Relaxed structures from a DFT study of an ordered monolayer of the thiol C2H6S (R-SH → RS* + H*, R = ethyl, H* on a surface anion) on bare Cu2O(111)

They can include metastable forms, forms that only their symmetry keeps from distorting, and reference structures, such as a clean host or a free molecule. Many lattices were held, and may come from another functional. Learned potentials proposed many of the starting structures, and made any amorphous part.

A slab (6 C, 32 Cu, 18 H, 16 O and 3 S atoms), relaxed in rev-vdW-DF2 with the first 24 atoms held:
75
Lattice="0 10.3618 0 -5.9824 0 0 0 0 30" pbc="T T F"
O -2.482 1.739 1
O -5.474 6.92 1
Cu -1.04 2.603 1.627
Cu -4.031 7.784 1.627
Cu -2.604 0.077 1.687
Cu -3.858 2.662 1.716
Cu -5.595 5.258 1.687
Cu -0.867 7.843 1.716
O -5.477 3.472 2.111
O -2.486 8.653 2.111
Cu -2.011 4.684 2.224
Cu -5.002 9.865 2.224
O -0.15 0.395 3.472
O -3.141 5.576 3.472
Cu -5.933 3.676 3.914
Cu -2.941 8.857 3.914
Cu -4.649 1.229 4.211
Cu -1.657 1.218 4.158
Cu -4.649 6.399 4.158
Cu -1.658 6.41 4.211
Cu -3.211 3.872 4.253
Cu -0.219 9.053 4.253
O -3.14 2.11 4.836
O -0.149 7.291 4.836
O -0.243 3.873 5.766
O -3.23 8.987 5.775
Cu -1.738 9.894 6.446
Cu -0.218 2.142 6.503
Cu -4.695 4.697 6.479
Cu -1.764 4.715 6.478
Cu -3.249 7.264 6.497
Cu -4.708 9.871 6.505
Cu -3.168 2.081 6.696
Cu -0.217 7.244 6.683
O -0.239 0.379 7.172
O -3.234 5.573 7.279
O -0.285 7.212 8.541
O -3.189 2.069 8.565
Cu -3.04 0.226 8.825
Cu -4.743 3.142 8.764
Cu -1.682 3.15 8.797
H -1.085 7.728 8.812
Cu -4.616 8.064 8.934
Cu -0.081 0.719 9.012
H -0.264 5.123 9.046
Cu -3.294 5.379 9.162
O -2.879 8.762 9.247
O -0.223 4.181 9.338
H -2.594 8.602 10.179
S -5.47 1.109 11.043
Cu -5.814 9.342 11.049
Cu -4.799 6.762 11.207
S -3.132 5.387 11.315
H -1.27 2.694 11.401
H -2.516 0.488 11.49
H -3.61 3.044 11.579
H -5.107 3.993 11.631
S -0.815 7.504 11.592
C -0.896 1.848 12.002
C -4.072 3.949 11.996
C -2.003 0.882 12.384
H -0.418 2.266 12.902
H -1.604 0.03 12.956
H -2.76 1.389 13.005
C -1.089 7.535 13.416
C -3.995 3.963 13.516
H -1.977 8.166 13.581
H -1.367 6.502 13.677
H -4.491 3.072 13.938
H -2.949 3.963 13.864
H -4.489 4.857 13.931
H -4.992 7.401 14.029
H -5.628 9.06 13.982
C -5.883 8.018 14.233
H -0.123 7.964 15.311

A slab (6 C, 32 Cu, 18 H, 16 O and 3 S atoms), relaxed in rev-vdW-DF2 with the first 24 atoms held:
75
Lattice="0 10.3618 0 -5.9824 0 0 0 0 30" pbc="T T F"
O -2.482 1.739 1
O -5.474 6.92 1
Cu -1.04 2.603 1.627
Cu -4.031 7.784 1.627
Cu -2.604 0.077 1.687
Cu -3.858 2.662 1.716
Cu -5.595 5.258 1.687
Cu -0.867 7.843 1.716
O -5.477 3.472 2.111
O -2.486 8.653 2.111
Cu -2.011 4.684 2.224
Cu -5.002 9.865 2.224
O -0.15 0.395 3.472
O -3.141 5.576 3.472
Cu -5.933 3.676 3.914
Cu -2.941 8.857 3.914
Cu -4.649 1.229 4.211
Cu -1.657 1.218 4.158
Cu -4.649 6.399 4.158
Cu -1.658 6.41 4.211
Cu -3.211 3.872 4.253
Cu -0.219 9.053 4.253
O -3.14 2.11 4.836
O -0.149 7.291 4.836
O -0.232 3.852 5.761
O -3.238 9.031 5.764
Cu -4.681 4.695 6.444
Cu -1.749 4.72 6.436
Cu -0.221 2.119 6.5
Cu -3.242 7.309 6.46
Cu -4.718 9.88 6.521
Cu -1.743 9.899 6.462
Cu -3.175 2.05 6.696
Cu -0.184 7.297 6.703
O -0.249 0.364 7.202
O -3.218 5.611 7.195
O -3.169 2.033 8.559
O -0.22 7.266 8.582
Cu -4.729 3.149 8.747
Cu -1.668 3.164 8.696
Cu -3.045 0.195 8.882
H -0.253 5.196 8.854
H -1.002 7.798 8.876
Cu -0.083 0.867 9.001
Cu -4.524 8.039 9.012
Cu -3.277 5.338 9.051
O -0.227 4.268 9.187
O -2.772 8.742 9.364
H -2.626 8.68 10.332
S -5.408 1.591 10.931
Cu -5.299 9.781 10.962
S -3.325 4.827 11.133
H -1.521 2.723 11.278
H -0.935 4.871 11.431
Cu -4.554 6.575 11.364
H -1.613 6.499 11.59
H -2.191 0.35 11.711
C -0.907 2.084 11.93
C -1.753 5.452 11.886
S -5.641 8.153 12.34
C -1.751 0.966 12.513
H -0.482 2.715 12.727
H -2.587 1.401 13.088
H -1.168 0.306 13.174
C -1.799 5.308 13.399
H -3.539 8.582 13.519
H -2.073 4.282 13.694
H -0.815 5.544 13.833
H -2.542 5.992 13.84
C -4.6 8.633 13.805
H -4.841 9.685 14.02
H -4.677 6.686 14.773
C -4.902 7.739 14.999
H -5.963 7.806 15.285
H -4.293 8.042 15.866

A slab (6 C, 32 Cu, 18 H, 16 O and 3 S atoms), relaxed in rev-vdW-DF2 with the first 24 atoms held:
75
Lattice="0 10.3618 0 -5.9824 0 0 0 0 30" pbc="T T F"
O -2.482 1.739 1
O -5.474 6.92 1
Cu -1.04 2.603 1.627
Cu -4.031 7.784 1.627
Cu -2.604 0.077 1.687
Cu -3.858 2.662 1.716
Cu -5.595 5.258 1.687
Cu -0.867 7.843 1.716
O -5.477 3.472 2.111
O -2.486 8.653 2.111
Cu -2.011 4.684 2.224
Cu -5.002 9.865 2.224
O -0.15 0.395 3.472
O -3.141 5.576 3.472
Cu -5.933 3.676 3.914
Cu -2.941 8.857 3.914
Cu -4.649 1.229 4.211
Cu -1.657 1.218 4.158
Cu -4.649 6.399 4.158
Cu -1.658 6.41 4.211
Cu -3.211 3.872 4.253
Cu -0.219 9.053 4.253
O -3.14 2.11 4.836
O -0.149 7.291 4.836
O -0.219 3.809 5.779
O -3.236 9.002 5.782
Cu -0.266 2.078 6.487
Cu -4.711 4.722 6.458
Cu -1.715 4.685 6.468
Cu -3.179 7.288 6.52
Cu -4.723 9.889 6.513
Cu -1.748 9.823 6.569
Cu -3.352 2.004 6.667
Cu -0.005 7.386 6.69
O -0.255 0.366 7.243
O -3.195 5.551 7.2
O -3.527 1.854 8.491
O -5.83 7.502 8.528
Cu -0.315 5.706 8.704
Cu -2.008 2.865 8.79
Cu -3.109 0.07 8.898
Cu -3.543 5.115 9
Cu -1.445 8.377 8.967
Cu -0.36 0.706 9.105
O -0.6 3.959 9.354
Cu -4.378 2.868 10.015
Cu -4.623 6.998 10.194
S -3.158 8.724 10.237
H -0.659 4.042 10.328
S -5.545 1.124 11.068
S -4.227 4.914 11.063
H -0.828 7.984 11.183
H -5.741 9.054 11.52
O -5.955 8.096 11.666
H -2.058 4.139 11.751
H -1.808 9.924 11.843
H -1.724 1.849 11.946
C -2.81 9.48 11.907
H -2.222 5.9 11.979
H -3.544 10.292 12.004
C -2.718 4.93 12.126
C -0.682 1.943 12.29
H -0.41 3.011 12.3
H -3.904 7.967 13.03
H -2.123 7.752 13.058
C -2.936 8.492 13.056
C -3.079 4.688 13.583
H -0.712 0.28 13.708
C -0.485 1.357 13.683
H -3.561 3.705 13.709
H -5.426 1.487 14.016
H -3.771 5.459 13.954
H -2.878 9.047 14.008
H -2.171 4.71 14.209
H -1.142 1.865 14.41

A slab (32 Cu and 16 O atoms), relaxed in rev-vdW-DF2 with the first 24 atoms held:
48
Lattice="0 10.3618 0 -5.9824 0 0 0 0 30" pbc="T T F"
O -2.482 1.739 1
O -5.474 6.92 1
Cu -1.04 2.603 1.627
Cu -4.031 7.784 1.627
Cu -2.604 0.077 1.687
Cu -3.858 2.662 1.716
Cu -5.595 5.258 1.687
Cu -0.867 7.843 1.716
O -5.477 3.472 2.111
O -2.486 8.653 2.111
Cu -2.011 4.684 2.224
Cu -5.002 9.865 2.224
O -0.15 0.395 3.472
O -3.141 5.576 3.472
Cu -5.933 3.676 3.914
Cu -2.941 8.857 3.914
Cu -4.649 1.229 4.211
Cu -1.657 1.218 4.158
Cu -4.649 6.399 4.158
Cu -1.658 6.41 4.211
Cu -3.211 3.872 4.253
Cu -0.219 9.053 4.253
O -3.14 2.11 4.836
O -0.149 7.291 4.836
O -0.281 3.876 5.751
O -3.282 9.038 5.753
Cu -0.249 2.108 6.36
Cu -4.717 4.746 6.362
Cu -1.759 9.879 6.436
Cu -1.775 4.721 6.484
Cu -3.271 7.327 6.507
Cu -4.755 9.915 6.498
Cu -3.459 2.199 6.696
Cu -0.338 7.329 6.686
O -0.284 0.406 7.165
O -3.252 5.595 7.206
Cu -1.363 1.25 8.492
O -4.011 2.393 8.513
O -0.567 7.439 8.538
Cu -4.376 5.573 8.757
Cu -2.09 8.432 8.93
Cu -3.717 0.605 8.973
Cu -4.931 8.261 8.951
Cu -5.575 3.257 9.081
Cu -2.501 3.276 9.147
Cu -0.775 5.708 9.154
O -3.556 9.269 9.595
O -1.038 4.063 9.879

A slab (2 C, 16 Cu, 6 H, 8 O and 1 S atoms), relaxed in rev-vdW-DF2 with the first 12 atoms held:
33
Lattice="2.9912 -5.1809 0 2.9912 5.1809 0 0 0 30" pbc="T T F"
O 3.5 1.739 1
Cu 1.951 -2.578 1.627
Cu 3.378 0.077 1.687
Cu 2.124 2.662 1.716
O 3.496 -1.709 2.111
Cu 0.98 -0.497 2.224
O 2.842 -4.786 3.472
Cu 3.041 -1.505 3.914
Cu 1.334 1.229 4.211
Cu 4.325 1.218 4.158
Cu 2.772 3.872 4.253
O 2.842 2.11 4.836
O 2.749 -1.368 5.772
Cu 2.791 -3.1 6.462
Cu 1.263 -0.488 6.479
Cu 4.255 -0.538 6.51
Cu 2.916 2.027 6.691
O 5.745 0.366 7.192
O 2.982 1.853 8.536
Cu 4.249 -2.587 8.769
Cu 2.877 0.043 8.888
Cu 5.792 0.313 9.079
O 2.721 -1.738 9.505
Cu 3.466 3.221 9.786
H 2.876 -1.732 10.474
S 0.379 -0.215 11.11
H 3.84 1.403 11.631
H 4.177 -1.098 11.741
C 4.89 -0.408 12.216
C 4.243 0.927 12.543
H 4.972 1.621 12.993
H 5.272 -0.904 13.122
H 3.406 0.793 13.249

A slab (2 C, 16 Cu, 6 H, 8 O and 1 S atoms), relaxed in rev-vdW-DF2 with the first 12 atoms held:
33
Lattice="2.9912 -5.1809 0 2.9912 5.1809 0 0 0 30" pbc="T T F"
O 3.5 1.739 1
Cu 1.951 -2.578 1.627
Cu 3.378 0.077 1.687
Cu 2.124 2.662 1.716
O 3.496 -1.709 2.111
Cu 0.98 -0.497 2.224
O 2.842 -4.786 3.472
Cu 3.041 -1.505 3.914
Cu 1.334 1.229 4.211
Cu 4.325 1.218 4.158
Cu 2.772 3.872 4.253
O 2.842 2.11 4.836
O 2.746 -1.366 5.771
Cu 2.782 -3.092 6.469
Cu 1.264 -0.484 6.479
Cu 4.245 -0.528 6.518
Cu 2.883 2.022 6.693
O 5.744 0.371 7.185
O 2.9 1.845 8.535
Cu 4.174 -2.589 8.803
Cu 2.805 0.025 8.881
Cu 5.713 0.287 9.067
O 2.673 -1.73 9.62
Cu 3.44 3.205 9.812
H 2.957 -1.647 10.556
S 5.742 -0.368 11.133
H 1.96 0.688 11.215
C 1.213 0.409 11.978
H 0.845 1.342 12.436
H 2.145 -1.467 12.58
C 1.811 -0.515 13.029
H 2.682 -0.04 13.509
H 1.073 -0.765 13.807

A slab (2 C, 16 Cu, 6 H, 8 O and 1 S atoms), relaxed in rev-vdW-DF2 with the first 12 atoms held:
33
Lattice="2.9912 -5.1809 0 2.9912 5.1809 0 0 0 30" pbc="T T F"
O 3.5 1.739 1
Cu 1.951 -2.578 1.627
Cu 3.378 0.077 1.687
Cu 2.124 2.662 1.716
O 3.496 -1.709 2.111
Cu 0.98 -0.497 2.224
O 2.842 -4.786 3.472
Cu 3.041 -1.505 3.914
Cu 1.334 1.229 4.211
Cu 4.325 1.218 4.158
Cu 2.772 3.872 4.253
O 2.842 2.11 4.836
O 2.733 -1.348 5.753
Cu 2.775 -3.106 6.39
Cu 1.237 -0.451 6.426
Cu 4.241 -0.512 6.494
Cu 2.882 2.095 6.717
O 5.728 0.385 7.184
H 1.816 -2.087 8.496
O 2.924 1.991 8.604
Cu 4.141 -2.489 8.684
Cu 2.681 0.15 8.744
Cu 2.842 -4.835 9.078
O 2.488 -1.687 9.1
Cu 3.119 3.249 10.056
H 3.582 0.211 11.073
S 3.012 5.068 11.205
H 3.815 -2.156 11.872
C 4.278 -0.034 11.892
C 3.861 -1.32 12.589
H 4.292 0.821 12.587
H 2.86 -1.194 13.033
H 4.568 -1.59 13.389

A slab (16 Cu and 8 O atoms), relaxed in rev-vdW-DF2 with the first 12 atoms held:
24
Lattice="2.9912 -5.1809 0 2.9912 5.1809 0 0 0 30" pbc="T T F"
O 3.5 1.739 1
Cu 1.951 -2.578 1.627
Cu 3.378 0.077 1.687
Cu 2.124 2.662 1.716
O 3.496 -1.709 2.111
Cu 0.98 -0.497 2.224
O 2.842 -4.786 3.472
Cu 3.041 -1.505 3.914
Cu 1.334 1.229 4.211
Cu 4.325 1.218 4.158
Cu 2.772 3.872 4.253
O 2.842 2.11 4.836
O 2.794 -1.307 5.765
Cu 1.258 -0.448 6.396
Cu 2.823 -3.036 6.465
Cu 4.292 -0.463 6.503
Cu 3.013 2.193 6.695
O 2.782 -4.752 7.19
O 3.312 2.342 8.545
Cu 0.943 0.668 8.689
Cu 4.697 -2.048 9.05
Cu 1.826 -1.852 9.048
Cu 3.302 0.572 9.112
O 3.319 -1.112 9.785
